Relaxed structures from a DFT study of CF2 adsorbed on Si(100)-(2×1), with one H on each dimer atom

They can include metastable forms and reference structures, such as a clean host or a free molecule. Learned potentials proposed many of the starting structures, and made any amorphous part.

A slab (CF2H24Si56), relaxed in r2SCAN+rVV10 with the first 32 atoms held:
83
Lattice="10.8715 0 0 0 10.8715 0 0 0 27" pbc="T T F"
H 0.806 0.806 5.006
H 6.239 0.804 5
H 1.912 1.912 5.006
H 7.35 1.914 5
H 3.524 3.524 5.006
H 8.957 3.522 5
H 4.63 4.63 5.006
H 10.068 4.632 5
H 0.804 6.239 5
H 6.242 6.242 5.006
H 7.348 7.348 5.006
H 1.914 7.35 5
H 3.522 8.957 5
H 8.959 8.959 5.006
H 4.632 10.068 5
H 10.066 10.066 5.006
Si 0 0 5.928
Si 5.436 0 5.928
Si 2.718 2.718 5.928
Si 8.154 2.718 5.928
Si 0 5.436 5.928
Si 5.436 5.436 5.928
Si 2.718 8.154 5.928
Si 8.154 8.154 5.928
Si 4.077 1.359 7.287
Si 9.513 1.359 7.287
Si 1.359 4.077 7.287
Si 6.795 4.077 7.287
Si 4.077 6.795 7.287
Si 9.513 6.795 7.287
Si 1.359 9.513 7.287
Si 6.795 9.513 7.287
Si 8.131 0.024 8.645
Si 5.459 2.695 8.643
Si 10.848 2.741 8.643
Si 8.177 5.413 8.642
Si 2.694 5.46 8.644
Si 0.023 8.131 8.645
Si 5.413 8.177 8.643
Si 2.741 10.848 8.643
Si 1.359 1.359 9.916
Si 4.077 4.077 9.917
Si 6.795 6.794 9.916
Si 9.512 9.513 9.921
Si 6.795 1.36 10.085
Si 9.513 4.078 10.083
Si 1.359 6.795 10.086
Si 4.075 9.512 10.082
Si 0.003 0 11.235
Si 2.718 2.718 11.232
Si 5.436 5.436 11.232
Si 8.154 8.15 11.234
Si 5.431 0.002 11.483
Si 8.152 2.723 11.483
Si 0 5.434 11.486
Si 2.72 8.154 11.486
Si 9.595 1.295 12.723
Si 3.996 1.435 12.727
Si 1.436 3.997 12.725
Si 6.719 4.158 12.727
Si 4.157 6.718 12.725
Si 9.435 6.867 12.728
Si 6.858 9.43 12.722
Si 1.287 9.59 12.728
Si 4.928 3.226 13.941
Si 3.224 4.929 13.943
Si 10.373 8.651 13.943
Si 8.674 10.35 13.899
Si 2.209 0.507 13.953
Si 0.51 2.214 13.957
Si 7.646 5.945 13.953
Si 5.939 7.644 13.956
H 2.594 0.128 15.344
H 0.135 2.608 15.345
H 5.307 2.846 15.336
H 2.848 5.305 15.338
H 8.026 5.561 15.344
H 5.544 8.02 15.344
H 10.729 8.296 15.347
C 8.215 10.799 15.723
H 7.439 0.694 15.84
F 9.331 0.373 16.393
F 7.777 9.674 16.384

A slab (CF2H24Si56), relaxed in r2SCAN+rVV10 with the first 32 atoms held:
83
Lattice="10.8715 0 0 0 10.8715 0 0 0 27" pbc="T T F"
H 0.806 0.806 5.006
H 6.239 0.804 5
H 1.912 1.912 5.006
H 7.35 1.914 5
H 3.524 3.524 5.006
H 8.957 3.522 5
H 4.63 4.63 5.006
H 10.068 4.632 5
H 0.804 6.239 5
H 6.242 6.242 5.006
H 7.348 7.348 5.006
H 1.914 7.35 5
H 3.522 8.957 5
H 8.959 8.959 5.006
H 4.632 10.068 5
H 10.066 10.066 5.006
Si 0 0 5.928
Si 5.436 0 5.928
Si 2.718 2.718 5.928
Si 8.154 2.718 5.928
Si 0 5.436 5.928
Si 5.436 5.436 5.928
Si 2.718 8.154 5.928
Si 8.154 8.154 5.928
Si 4.077 1.359 7.287
Si 9.513 1.359 7.287
Si 1.359 4.077 7.287
Si 6.795 4.077 7.287
Si 4.077 6.795 7.287
Si 9.513 6.795 7.287
Si 1.359 9.513 7.287
Si 6.795 9.513 7.287
Si 8.13 0.026 8.639
Si 5.455 2.71 8.647
Si 10.844 2.747 8.646
Si 2.698 5.457 8.647
Si 0.039 8.119 8.639
Si 5.418 8.164 8.643
Si 2.738 10.852 8.623
Si 8.162 5.417 8.664
Si 1.352 1.346 9.898
Si 4.066 4.079 9.94
Si 9.518 9.498 9.887
Si 6.752 6.771 9.966
Si 4.082 9.524 10.042
Si 6.798 1.379 10.073
Si 9.524 4.092 10.102
Si 1.381 6.795 10.098
Si 10.85 0.001 11.208
Si 2.734 2.666 11.217
Si 8.186 8.127 11.206
Si 5.354 5.439 11.337
Si 5.453 10.855 11.438
Si 8.135 2.746 11.492
Si 0.038 5.434 11.516
Si 2.722 8.214 11.462
Si 6.945 9.474 12.646
Si 9.562 1.278 12.693
Si 4.013 1.368 12.7
Si 1.432 3.894 12.705
Si 9.456 6.868 12.734
Si 1.254 9.598 12.7
Si 6.694 4.164 12.776
Si 4.207 6.936 12.789
Si 2.203 0.478 13.931
Si 0.469 2.148 13.912
Si 6.069 7.771 13.942
Si 10.356 8.678 13.945
Si 8.668 10.383 13.919
Si 5.008 3.053 13.997
Si 7.66 5.969 13.962
C 3.217 6.218 14.319
F 1.927 6.771 14.321
Si 3.034 4.33 14.364
H 2.578 0.093 15.322
H 5.487 2.53 15.31
H 0.102 2.564 15.297
H 5.748 8.238 15.316
H 10.727 8.333 15.345
H 8.237 10.761 15.297
H 8.039 5.609 15.359
F 3.778 6.673 15.503
H 2.484 3.986 15.708

A slab (CF2H24Si56), relaxed in r2SCAN+rVV10 with the first 32 atoms held:
83
Lattice="10.8715 0 0 0 10.8715 0 0 0 27" pbc="T T F"
H 0.806 0.806 5.006
H 6.239 0.804 5
H 1.912 1.912 5.006
H 7.35 1.914 5
H 3.524 3.524 5.006
H 8.957 3.522 5
H 4.63 4.63 5.006
H 10.068 4.632 5
H 0.804 6.239 5
H 6.242 6.242 5.006
H 7.348 7.348 5.006
H 1.914 7.35 5
H 3.522 8.957 5
H 8.959 8.959 5.006
H 4.632 10.068 5
H 10.066 10.066 5.006
Si 0 0 5.928
Si 5.436 0 5.928
Si 2.718 2.718 5.928
Si 8.154 2.718 5.928
Si 0 5.436 5.928
Si 5.436 5.436 5.928
Si 2.718 8.154 5.928
Si 8.154 8.154 5.928
Si 4.077 1.359 7.287
Si 9.513 1.359 7.287
Si 1.359 4.077 7.287
Si 6.795 4.077 7.287
Si 4.077 6.795 7.287
Si 9.513 6.795 7.287
Si 1.359 9.513 7.287
Si 6.795 9.513 7.287
Si 8.131 0.025 8.643
Si 5.459 2.698 8.644
Si 10.847 2.742 8.643
Si 8.175 5.413 8.644
Si 2.696 5.46 8.644
Si 0.026 8.13 8.643
Si 5.413 8.175 8.644
Si 2.742 10.846 8.643
Si 1.357 1.357 9.913
Si 4.08 4.081 9.921
Si 6.792 6.793 9.921
Si 9.514 9.512 9.913
Si 6.795 1.363 10.084
Si 9.51 4.077 10.085
Si 1.361 6.795 10.085
Si 4.077 9.509 10.085
Si -0.001 0 11.231
Si 2.717 2.715 11.225
Si 5.434 5.438 11.246
Si 8.157 8.154 11.226
Si 5.437 -0.001 11.478
Si 8.15 2.722 11.491
Si 10.869 5.438 11.483
Si 2.72 8.15 11.492
Si 9.588 1.282 12.724
Si 3.998 1.433 12.715
Si 1.433 3.995 12.714
Si 6.718 4.158 12.741
Si 4.155 6.721 12.746
Si 9.431 6.87 12.724
Si 6.872 9.435 12.713
Si 1.28 9.589 12.724
Si 2.212 0.506 13.939
Si 0.508 2.209 13.94
Si 4.926 3.212 13.944
Si 3.221 4.916 13.943
Si 10.361 8.66 13.94
Si 8.657 10.362 13.938
Si 7.646 5.952 13.96
Si 5.951 7.66 13.952
H 2.593 0.131 15.334
H 0.134 2.591 15.334
H 5.294 2.795 15.328
H 2.787 5.272 15.33
H 8.047 5.583 15.35
H 5.588 8.092 15.331
H 10.739 8.283 15.335
H 8.275 10.737 15.333
C 5.086 5.497 16.676
F 4.564 6.498 17.329
F 4.998 4.486 17.494
